Relaxed crystal structures

Pr2InN (Cmcm), relaxed in r2SCAN:
{"group": "Cmcm", "cell": {"a": 3.683, "b": 19.985, "c": 5.111}, "sites": [["Pr", "4c", 0, 0.1114, 0.25], ["Pr", "4c", 0, 0.2889, 0.25], ["In", "4c", 0, 0.4579, 0.25], ["N", "4c", 0, 0.6994, 0.25]]}

La2InO (Cmcm), relaxed in r2SCAN:
{"group": "Cmcm", "cell": {"a": 3.833, "b": 20.096, "c": 5.013}, "sites": [["La", "4c", 0, 0.1097, 0.25], ["La", "4c", 0, 0.2871, 0.25], ["In", "4c", 0, 0.4579, 0.25], ["O", "4c", 0, 0.6941, 0.25]]}

La2InN (Cmcm), relaxed in PBEsol:
{"group": "Cmcm", "cell": {"a": 3.633, "b": 20.184, "c": 5.117}, "sites": [["La", "4c", 0, 0.1125, 0.25], ["La", "4c", 0, 0.2893, 0.25], ["In", "4c", 0, 0.4589, 0.25], ["N", "4c", 0, 0.6976, 0.25]]}

La2In (P63/mmc), relaxed in PBEsol:
{"group": "P6_3/mmc", "cell": {"a": 5.544, "c": 6.975}, "sites": [["La", "2a", 0, 0, 0], ["La", "2d", "1/3", "2/3", 0.75], ["In", "2c", "1/3", "2/3", 0.25]]}
